Relaxed structures from a DFT study of Si on Ir's site paired with one Ir vacancy in IrSi (Pnma)

They can include metastable forms and reference structures, such as a clean host or a free molecule. Learned potentials proposed many of the starting structures, and made any amorphous part.

A periodic cell (Ir46Si49), relaxed in r2SCAN:
95
Lattice="0 -9.7603 6.2696 0 9.7603 6.2696 -11.0834 0 -6.2696" pbc="T T T"
Si -10.104 0.75 -2.759
Si -9.754 -2.607 -2.677
Si -10.063 4.134 -2.628
Ir -8.37 -4.322 -1.917
Ir -8.31 -0.749 -1.871
Ir -8.325 2.366 -1.867
Ir -11.076 -7.348 -1.268
Ir -5.535 -0.766 -1.279
Ir -11.066 2.388 -1.311
Ir -5.557 2.478 -1.301
Si -7.297 -2.498 -0.5
Si -7.278 0.796 -0.388
Si -1.769 0.862 -0.387
Si -7.353 4.039 -0.43
Si -7.289 -5.758 -0.325
Si -9.391 -4.085 0.288
Si -9.328 -0.882 0.325
Si -3.773 2.516 0.34
Si -9.303 -7.286 0.448
Si -9.276 2.339 0.354
Si -3.777 -0.771 0.455
Si -9.185 5.739 0.48
Ir -11.068 -2.472 1.232
Ir -11.07 0.724 1.243
Ir -5.518 -5.669 1.299
Ir -11.058 -5.611 1.289
Ir -5.47 -2.495 1.281
Ir -5.532 0.845 1.288
Ir -0.006 0.847 1.258
Ir -11.008 3.863 1.28
Ir -5.53 4.009 1.269
Ir -8.277 -2.494 1.789
Ir -8.3 0.721 1.826
Ir -2.789 0.963 1.848
Ir -8.282 3.946 1.809
Ir -8.276 7.457 1.838
Ir -8.309 -8.979 1.852
Ir -8.306 -5.596 1.896
Ir -2.628 -2.467 1.908
Ir -2.741 4.065 1.873
Si -1.158 -0.638 2.645
Si -6.576 -7.292 2.733
Si -6.523 -0.829 2.715
Si -6.539 5.636 2.702
Si -6.485 8.984 2.731
Si -6.546 -4.068 2.77
Si -6.548 2.417 2.758
Si -0.972 2.484 2.753
Si -4.549 -8.897 3.524
Si -4.501 -5.705 3.494
Si -10.047 -2.414 3.513
Si -10.065 0.792 3.506
Si -4.541 0.841 3.528
Si -10.054 3.983 3.519
Si -4.525 4.038 3.505
Si -0.949 -3.026 3.635
Si -4.592 -2.45 3.594
Si -4.567 7.303 3.586
Ir -2.771 -7.277 4.393
Ir -8.341 -3.984 4.441
Ir -8.312 -0.776 4.4
Ir -2.81 -0.772 4.444
Ir -8.308 2.405 4.437
Ir -2.763 2.425 4.42
Ir -2.765 5.681 4.444
Ir -2.793 9.081 4.421
Ir -2.755 -4.114 4.516
Ir -0.059 -1.06 4.821
Ir -5.565 -4.164 4.992
Ir -5.543 -0.741 5.005
Ir -5.54 2.45 4.996
Ir -5.563 5.608 4.981
Ir -0.009 5.865 5.208
Si -1.728 4.022 5.823
Si -1.82 7.425 5.81
Si -1.675 -5.689 5.871
Si -7.253 -2.386 5.862
Si -7.316 0.799 5.915
Si -1.776 0.819 5.88
Si -1.859 -2.432 5.963
Si -3.773 5.673 6.647
Si -3.809 -4.107 6.699
Si -9.4 -0.812 6.686
Si -3.789 -0.805 6.737
Si -3.754 2.465 6.653
Ir -5.517 -2.466 7.559
Ir -5.526 0.885 7.564
Si -0.757 5.959 7.613
Ir -2.76 0.864 8.121
Ir -2.712 4.065 8.06
Ir -2.769 -2.5 8.195
Si -1.06 -0.833 8.998
Si -1.004 2.406 9.027
Si -0.994 -4.047 9.068
Ir -0.016 -0.827 11.269

A periodic cell (Ir46Si49), relaxed in r2SCAN:
95
Lattice="0 -9.7603 6.2696 0 9.7603 6.2696 -11.0834 0 -6.2696" pbc="T T T"
Si -10.079 0.791 -2.797
Si -9.959 -2.323 -2.683
Si -10.101 4.135 -2.673
Ir -8.711 -4.242 -1.973
Ir -8.295 -0.673 -1.903
Ir -8.316 2.45 -1.907
Ir -11.078 -0.809 -1.284
Ir -5.573 -0.779 -1.316
Ir -11.051 2.344 -1.326
Ir -5.553 2.489 -1.286
Ir -11.071 6 -1.339
Si -7.4 -2.457 -0.547
Si -7.289 4.069 -0.462
Si -7.37 -5.701 -0.416
Si -7.291 0.886 -0.395
Si -1.774 0.711 -0.293
Si -9.244 5.754 0.248
Si -9.447 -4.028 0.319
Si -9.276 -0.79 0.344
Si -3.848 -0.867 0.433
Si -9.346 2.422 0.375
Si -9.312 -7.283 0.452
Si -3.825 2.404 0.536
Ir -5.495 -5.598 1.237
Ir -11.073 -2.358 1.194
Ir -5.546 -2.492 1.25
Ir -11.064 0.677 1.3
Ir 0 0.687 1.307
Ir -5.553 0.823 1.296
Ir -5.532 4.089 1.292
Ir -11.012 7.088 1.381
Ir -8.286 -2.454 1.741
Ir -8.363 4.099 1.693
Ir -8.309 -8.942 1.808
Ir -8.33 -5.558 1.832
Ir -8.298 0.827 1.841
Ir -8.269 7.287 1.835
Ir -2.739 -2.553 1.91
Ir -2.786 0.69 1.879
Ir -2.768 4.138 1.968
Si -1.635 -4.713 2.171
Si -10.322 5.013 2.416
Si -6.569 -7.262 2.692
Si -6.522 -0.835 2.709
Si -1.006 2.398 2.66
Si -6.565 2.461 2.743
Si -6.589 5.667 2.741
Si -6.546 8.959 2.664
Si -6.507 -4.061 2.75
Si -0.978 -0.949 2.757
Si -10 -2.326 3.401
Si -4.595 -8.921 3.517
Si -4.448 -5.715 3.457
Si -10.02 0.844 3.549
Si -4.549 0.835 3.549
Si -4.632 7.361 3.488
Si -4.518 -2.453 3.554
Si -4.538 4.096 3.578
Ir -2.502 -4.368 4.446
Ir -8.269 -3.995 4.357
Ir -8.298 -0.813 4.382
Ir -2.788 -0.817 4.386
Ir -2.7 2.337 4.439
Ir -8.31 2.382 4.447
Ir -2.853 5.961 4.388
Ir -2.826 -7.474 4.507
Ir -2.812 8.939 4.494
Si -0.056 -5.079 4.597
Ir -5.44 -4.142 4.956
Ir -11.074 -0.82 5.014
Ir -5.551 -0.8 4.981
Ir -5.504 2.475 4.982
Ir -5.711 5.716 4.967
Ir -0.046 -7.396 5.097
Si -1.505 4.254 5.261
Si -1.739 -2.482 5.766
Si -7.249 -2.423 5.84
Si -1.765 0.717 5.903
Si -7.297 0.824 5.865
Si -1.739 7.363 5.98
Si -1.879 -5.909 6.063
Si -3.796 -0.808 6.611
Si -3.844 5.695 6.626
Si -3.73 -4.064 6.673
Si -9.282 -0.83 6.672
Si -3.856 2.575 6.791
Ir -1.617 3.028 7.161
Ir -5.53 -2.508 7.521
Ir -5.536 0.863 7.537
Ir -0.03 -5.57 7.556
Ir -2.784 -2.364 8.092
Ir -2.764 0.684 8.205
Si -1.028 -3.933 8.965
Si -1.045 -0.846 9.08
Si -1.016 2.181 9.216

A periodic cell (Ir46Si49), relaxed in r2SCAN:
95
Lattice="0 -9.7603 6.2696 0 9.7603 6.2696 -11.0834 0 -6.2696" pbc="T T T"
Ir -11.077 0.891 -4.951
Si -9.965 -2.297 -2.653
Si -10.053 0.852 -2.73
Si -10.047 4.094 -2.738
Ir -8.378 -4.027 -1.94
Ir -8.287 -0.748 -1.86
Ir -8.334 2.442 -1.878
Ir -11.06 -0.788 -1.261
Ir -5.559 -0.788 -1.316
Ir -5.584 2.385 -1.287
Ir -11.081 2.494 -1.219
Ir -11.071 5.688 -1.217
Si -7.335 -5.675 -0.442
Si -7.293 -2.448 -0.438
Si -7.348 0.853 -0.357
Si -7.283 4.041 -0.423
Si -1.739 0.764 -0.346
Si -9.421 -4.073 0.247
Si -3.837 -0.721 0.33
Si -9.222 5.708 0.318
Si -9.323 -7.235 0.367
Si -9.272 -0.864 0.424
Si -3.809 2.404 0.422
Si -9.368 2.455 0.447
Si -3.783 -4.06 0.518
Ir -11.078 -2.513 1.246
Ir -5.468 -5.728 1.277
Ir -11.068 -5.638 1.264
Ir -5.532 -2.382 1.272
Ir -11.064 0.688 1.281
Ir -5.557 0.839 1.288
Ir -5.525 4.002 1.273
Ir -11.016 7.12 1.401
Ir -8.322 -8.86 1.812
Ir -8.271 -5.6 1.817
Ir -8.291 -2.562 1.808
Ir -8.321 4.086 1.77
Ir -8.264 7.353 1.812
Ir -2.786 -2.15 1.887
Ir -8.319 0.831 1.868
Ir -2.768 0.81 1.87
Ir -2.767 4.04 1.924
Si -1.566 -4.006 2.258
Si -6.564 -7.319 2.725
Si -6.466 -4.061 2.701
Si -6.564 -0.799 2.729
Si -10.097 5.18 2.718
Si -6.475 5.689 2.716
Si -6.551 8.963 2.702
Si -0.932 -0.787 2.752
Si -6.59 2.435 2.762
Si -1.002 2.474 2.771
Si -4.572 -8.963 3.492
Si -4.569 -5.765 3.542
Si -10.014 -2.488 3.515
Si -4.546 0.841 3.533
Si -4.556 4.055 3.539
Si -4.542 -2.38 3.558
Si -10.049 0.796 3.569
Si -4.53 7.315 3.563
Si -0.744 -5.494 3.886
Ir -8.249 -4.072 4.386
Ir -8.32 -0.827 4.394
Ir -2.757 -0.749 4.433
Ir -8.349 2.411 4.437
Ir -2.774 2.464 4.439
Ir -2.772 8.981 4.428
Ir -2.835 -7.436 4.473
Ir -2.633 -4.201 4.468
Ir -2.771 5.582 4.536
Ir -0.087 -7.384 5.013
Ir -5.449 -4.081 4.952
Ir -5.556 -0.762 4.982
Ir -5.558 2.464 4.981
Ir -5.558 5.659 4.998
Ir -11.07 -0.938 5.051
Si -1.711 -2.457 5.796
Si -7.263 -2.427 5.842
Si -7.331 0.843 5.846
Si -1.748 0.832 5.883
Si -1.777 7.315 5.87
Si -1.846 -5.806 6.027
Si -1.665 4 5.986
Si -3.766 -0.85 6.622
Si -3.795 2.369 6.629
Si -3.772 -4.06 6.726
Si -9.278 -0.775 6.682
Ir -5.515 -2.421 7.533
Ir -5.556 0.825 7.532
Ir -2.789 0.751 8.114
Ir -2.765 -2.413 8.158
Ir -2.619 3.775 8.227
Si -0.995 -0.896 9.043
Si -1.034 2.139 9.017
Si -1.032 -4.074 9.058

A periodic cell (Ir46Si49), relaxed in r2SCAN:
95
Lattice="0 -9.7603 6.2696 0 9.7603 6.2696 -11.0834 0 -6.2696" pbc="T T T"
Si -10.014 4.046 -2.794
Si -9.997 0.83 -2.685
Si -9.895 -2.462 -2.56
Ir -8.258 -4.159 -1.894
Ir -8.259 -0.748 -1.873
Ir -8.285 2.418 -1.876
Ir -11.079 -0.808 -1.38
Ir -11.066 -7.119 -1.29
Ir -5.443 -0.744 -1.289
Ir -5.527 2.416 -1.297
Ir -11.06 2.498 -1.293
Ir -11.023 5.667 -1.299
Ir -11.049 -4.101 -1.248
Si -7.255 -2.437 -0.461
Si -7.296 -5.739 -0.367
Si -7.263 0.822 -0.376
Si -7.235 4.005 -0.435
Si -3.749 2.42 0.339
Si -9.07 5.598 0.322
Si -9.375 -7.337 0.408
Si -9.247 -4.053 0.442
Si -9.322 -0.782 0.37
Si -9.298 2.424 0.361
Si -3.681 -0.832 0.503
Ir -1.055 -0.958 0.561
Si -10.885 6.91 1.093
Ir -11.038 -5.696 1.289
Ir -5.516 -5.689 1.272
Ir -5.538 -2.333 1.267
Ir -11.074 0.828 1.302
Ir -5.462 0.779 1.278
Ir -5.519 3.954 1.258
Ir -11.027 4.272 1.259
Ir -8.543 7.459 1.733
Ir -8.442 -8.98 1.823
Ir -8.27 -5.756 1.835
Ir -8.317 -2.341 1.829
Ir -8.296 0.828 1.827
Ir -8.258 3.975 1.811
Ir -2.602 1.012 1.911
Ir -2.756 4.01 1.859
Ir -2.786 -2.643 2.084
Si -6.528 -7.305 2.727
Si -6.523 -4.024 2.674
Si -6.534 2.378 2.746
Si -0.967 2.478 2.735
Si -6.515 5.655 2.67
Si -6.527 8.983 2.734
Si -6.563 -0.775 2.777
Si -1.212 -0.817 2.833
Si -1.042 -4.076 2.871
Si -4.537 -8.907 3.493
Si -4.57 -5.679 3.518
Si -4.496 0.834 3.507
Si -4.573 4.005 3.491
Si -9.989 4.148 3.453
Si -9.963 -2.41 3.59
Si -4.573 -2.409 3.609
Si -10.098 0.921 3.555
Si -4.574 7.31 3.58
Ir -2.772 -7.226 4.381
Ir -8.269 -4.156 4.359
Ir -8.511 -0.644 4.376
Ir -8.308 2.462 4.405
Ir -2.758 2.487 4.434
Ir -2.77 5.487 4.388
Ir -2.784 -4.188 4.503
Ir -2.808 -0.709 4.526
Ir -5.554 -4.074 4.983
Ir -5.606 -0.711 5.013
Ir -5.549 2.404 4.984
Ir -5.525 5.609 4.967
Si -1.635 7.317 5.163
Si -7.372 -2.348 5.748
Si -1.501 -8.673 5.832
Si -1.828 -2.462 5.881
Si -7.362 0.842 5.908
Si -1.778 0.895 5.917
Si -1.739 4.061 5.926
Si -1.757 -5.696 5.957
Si -9.642 -0.633 6.58
Si -3.788 2.521 6.637
Si -3.776 5.752 6.631
Si -3.847 -4.12 6.696
Si -3.782 -0.788 6.802
Ir -5.668 -2.397 7.555
Ir -0.043 -2.402 7.617
Ir -5.576 0.844 7.558
Ir -2.775 1.001 8.12
Ir -2.744 4.147 8.124
Ir -2.851 -2.559 8.173
Si -1.192 -0.761 8.832
Si -0.958 2.549 8.947
Si -0.986 -4.098 8.981
Ir -2.62 -0.512 10.64

A periodic cell (Ir46Si49), relaxed in r2SCAN:
95
Lattice="0 -9.7603 6.2696 0 9.7603 6.2696 -11.0834 0 -6.2696" pbc="T T T"
Si -10.043 4.039 -2.773
Si -10.04 0.856 -2.684
Si -9.906 -2.431 -2.62
Ir -8.311 -4.18 -1.86
Ir -8.262 -0.731 -1.832
Ir -8.309 2.493 -1.85
Ir -11.078 -4.056 -1.375
Ir -5.495 -0.917 -1.271
Ir -11.048 -0.821 -1.297
Ir -5.554 2.535 -1.304
Ir -11.05 5.663 -1.26
Si -7.306 -5.744 -0.378
Si -7.334 -2.48 -0.449
Si -7.304 0.895 -0.384
Si -7.333 4.098 -0.356
Si -3.749 2.48 0.332
Si -9.346 -7.352 0.367
Si -9.291 -4.136 0.362
Si -9.264 -0.806 0.429
Si -1.747 -0.422 0.431
Si -9.327 2.463 0.399
Si -9.353 5.733 0.454
Si -4.111 -0.695 0.596
Ir -11.071 -5.738 1.24
Ir -11.044 -2.588 1.233
Ir -5.541 -5.673 1.296
Ir -5.475 -2.558 1.268
Ir -5.568 1.052 1.283
Ir -5.539 4.082 1.293
Ir -0.014 0.829 1.367
Ir -8.306 -5.76 1.834
Ir -8.274 -2.504 1.811
Ir -2.564 -2.35 1.788
Ir -8.296 -8.932 1.853
Ir -8.325 0.878 1.852
Ir -8.322 4.066 1.872
Ir -2.762 4.079 1.862
Ir -8.389 7.356 1.865
Ir -2.841 1.023 1.976
Si -6.532 -0.787 2.64
Si -6.525 -7.326 2.732
Si -1.022 -4.025 2.687
Si -6.525 8.919 2.733
Si -6.57 -4.093 2.756
Si -0.996 -0.789 2.831
Si -6.588 2.524 2.827
Si -1.018 2.482 2.798
Si -6.537 5.687 2.767
Si -4.577 -5.638 3.492
Si -10.03 -2.51 3.488
Si -4.539 -2.465 3.493
Si -10.08 0.77 3.519
Si -10.116 4.036 3.513
Si -4.546 4.066 3.538
Si -4.611 -8.975 3.614
Si -4.575 0.839 3.621
Si -4.461 7.305 3.571
Ir -2.823 -7.142 4.368
Ir -8.317 -4.08 4.415
Ir -2.783 -4.05 4.399
Ir -2.777 -0.907 4.441
Ir -8.348 -0.822 4.386
Ir -8.346 2.391 4.446
Ir -2.766 5.658 4.403
Ir -2.777 2.483 4.511
Ir -0.058 -7.353 4.897
Ir -5.565 -4.053 4.985
Ir -5.555 -0.88 4.956
Ir -5.548 2.49 5.038
Ir -0.001 2.51 5.009
Ir -5.546 5.689 4.992
Si -1.742 -5.689 5.873
Si -1.737 -2.475 5.876
Si -7.338 -2.438 5.875
Si -7.294 0.775 5.876
Si -1.778 0.788 5.872
Si -1.777 4.063 5.92
Si -1.604 7.034 5.912
Si -3.796 -4.092 6.643
Si -3.764 5.699 6.644
Si -3.797 -0.862 6.684
Si -9.363 -0.818 6.691
Si -3.756 2.394 6.768
Ir -0.02 0.755 7.533
Ir -0.004 4.14 7.546
Ir -5.564 -2.497 7.558
Ir -5.506 0.78 7.558
Ir -2.76 -2.487 8.148
Ir -2.782 4.118 8.11
Ir -2.753 0.638 8.326
Si -0.972 -0.97 8.912
Si -1.011 2.465 8.896
Si -1 -4.112 9.008
Si -1.844 0.57 10.708
Ir -0.099 -0.97 11.273

A periodic cell (Ir46Si49), relaxed in r2SCAN:
95
Lattice="0 -9.7603 6.2696 0 9.7603 6.2696 -11.0834 0 -6.2696" pbc="T T T"
Si -10.107 0.878 -2.757
Si -10.073 4.103 -2.745
Si -9.728 -2.31 -2.185
Ir -8.485 -4.263 -1.951
Ir -8.291 -0.553 -1.862
Ir -8.319 2.461 -1.871
Ir -5.563 -0.764 -1.303
Ir -5.543 2.422 -1.279
Si -7.336 -2.415 -0.498
Si -7.284 -5.74 -0.379
Si -1.795 0.767 -0.399
Si -7.269 4.069 -0.436
Si -7.287 0.909 -0.322
Si -9.431 -4.123 0.286
Si -3.821 -0.759 0.342
Si -9.217 5.674 0.251
Si -9.323 -7.303 0.417
Si -9.336 2.432 0.371
Si -3.75 2.469 0.385
Si -3.766 -4.009 0.501
Si -9.312 -0.8 0.457
Ir -5.528 -5.713 1.287
Ir -5.538 -2.388 1.262
Ir -5.539 0.827 1.301
Ir -0.013 0.808 1.298
Ir -5.533 4.041 1.284
Ir -11.071 4.128 1.347
Ir -8.321 -8.921 1.838
Ir -8.304 -5.648 1.825
Ir -8.322 -2.555 1.752
Ir -2.783 0.826 1.845
Ir -8.304 4.031 1.791
Ir -8.392 7.327 1.814
Ir -2.713 -2.199 1.907
Ir -8.318 0.873 1.858
Ir -2.771 4.076 1.883
Si -10.144 5.951 2.458
Si -1.347 -3.943 2.627
Si -6.55 -7.32 2.729
Si -6.505 -4.048 2.695
Si -6.577 -0.802 2.723
Si -1.031 2.462 2.734
Si -6.506 5.67 2.727
Si -6.547 8.99 2.728
Si -1.024 -0.765 2.758
Si -6.523 2.44 2.755
Si -4.531 -8.936 3.52
Si -4.561 -5.711 3.537
Si -10.074 -2.456 3.481
Si -4.559 -2.392 3.535
Si -10.091 0.75 3.511
Si -4.538 0.816 3.536
Si -4.577 7.338 3.539
Si -10.033 3.779 3.589
Si -4.53 4.082 3.569
Ir -8.307 -4.055 4.346
Ir -2.776 -7.326 4.428
Ir -2.77 -4.145 4.438
Ir -8.331 -0.802 4.379
Ir -2.787 -0.759 4.45
Ir -8.291 2.384 4.428
Ir -2.776 2.456 4.432
Ir -2.788 8.891 4.406
Ir -2.813 5.806 4.486
Ir -0.014 -7.439 5.036
Ir -5.546 -4.044 4.978
Ir -5.562 -0.792 4.999
Ir -0.013 -0.749 4.999
Ir -5.54 2.425 4.988
Ir -0.016 2.499 4.995
Ir -5.62 5.71 5
Ir -0.022 5.747 5.042
Si -1.683 -5.682 5.829
Si -1.761 -2.479 5.806
Si -7.297 -2.412 5.836
Si -7.322 0.769 5.907
Si -1.802 0.847 5.899
Si -1.803 4.119 5.882
Si -1.687 7.364 5.987
Si -3.788 2.421 6.649
Si -3.792 -4.078 6.67
Si -9.391 -0.808 6.706
Si -3.767 -0.829 6.665
Ir -0.005 -5.644 7.526
Ir -0.014 -2.536 7.481
Ir -5.586 -2.419 7.573
Ir -5.537 0.824 7.551
Ir -0.013 0.786 7.56
Ir -2.799 -2.466 8.119
Ir -2.773 0.806 8.127
Ir -2.775 3.971 8.134
Si -1.049 -4.053 9.036
Si -1.036 -0.872 8.968
Si -1.028 2.41 9.014
Ir -0.012 -0.87 11.285
